Relaxed crystal structures

Rb3AsS4 (I-43m), relaxed in r2SCAN:
{"group": "I-43m", "cell": {"a": 7.992}, "sites": [["Rb", "6b", 0, 0.5, 0.5], ["As", "2a", 0, 0, 0], ["S", "8c", 0.1582, 0.1582, 0.1582]]}

BaSn3S4 (Pm), relaxed in r2SCAN:
{"group": "Pm", "cell": {"a": 4.557, "b": 4.098, "c": 11.595, "beta": 91.59}, "sites": [["Ba", "1a", 0, 0, 0], ["Sn", "1a", 0.1881, 0, 0.5131], ["Sn", "1b", 0.5355, 0.5, 0.7211], ["Sn", "1b", 0.7217, 0.5, 0.2442], ["S", "1a", 0.3643, 0, 0.2518], ["S", "1a", 0.9074, 0, 0.7251], ["S", "1b", 0.4943, 0.5, 0.9403], ["S", "1b", 0.8353, 0.5, 0.459]]}

Sr3SnS4 (Pmmm), relaxed in r2SCAN:
{"group": "Pmmm", "cell": {"a": 4.244, "b": 5.988, "c": 8.493}, "sites": [["Sr", "1a", 0, 0, 0], ["Sr", "2t", 0.5, 0.5, 0.2527], ["Sn", "1c", 0, 0, 0.5], ["S", "1e", 0, 0.5, 0], ["S", "1g", 0, 0.5, 0.5], ["S", "2s", 0.5, 0, 0.253]]}

Cs3AsS4 (I-43m), relaxed in r2SCAN:
{"group": "I-43m", "cell": {"a": 8.388}, "sites": [["Cs", "6b", 0, 0.5, 0.5], ["As", "2a", 0, 0, 0], ["S", "8c", 0.1507, 0.1507, 0.1507]]}

Sr3CdS4 (Pmmm), relaxed in r2SCAN:
{"group": "Pmmm", "cell": {"a": 4.169, "b": 5.953, "c": 8.306}, "sites": [["Sr", "1a", 0, 0, 0], ["Sr", "2t", 0.5, 0.5, 0.2572], ["Cd", "1c", 0, 0, 0.5], ["S", "1e", 0, 0.5, 0], ["S", "1g", 0, 0.5, 0.5], ["S", "2s", 0.5, 0, 0.2696]]}

Sr3SiS4 (Pmmm), relaxed in r2SCAN:
{"group": "Pmmm", "cell": {"a": 4.157, "b": 5.903, "c": 8.337}, "sites": [["Sr", "1a", 0, 0, 0], ["Sr", "2t", 0.5, 0.5, 0.2568], ["Si", "1c", 0, 0, 0.5], ["S", "1e", 0, 0.5, 0], ["S", "1g", 0, 0.5, 0.5], ["S", "2s", 0.5, 0, 0.2703]]}
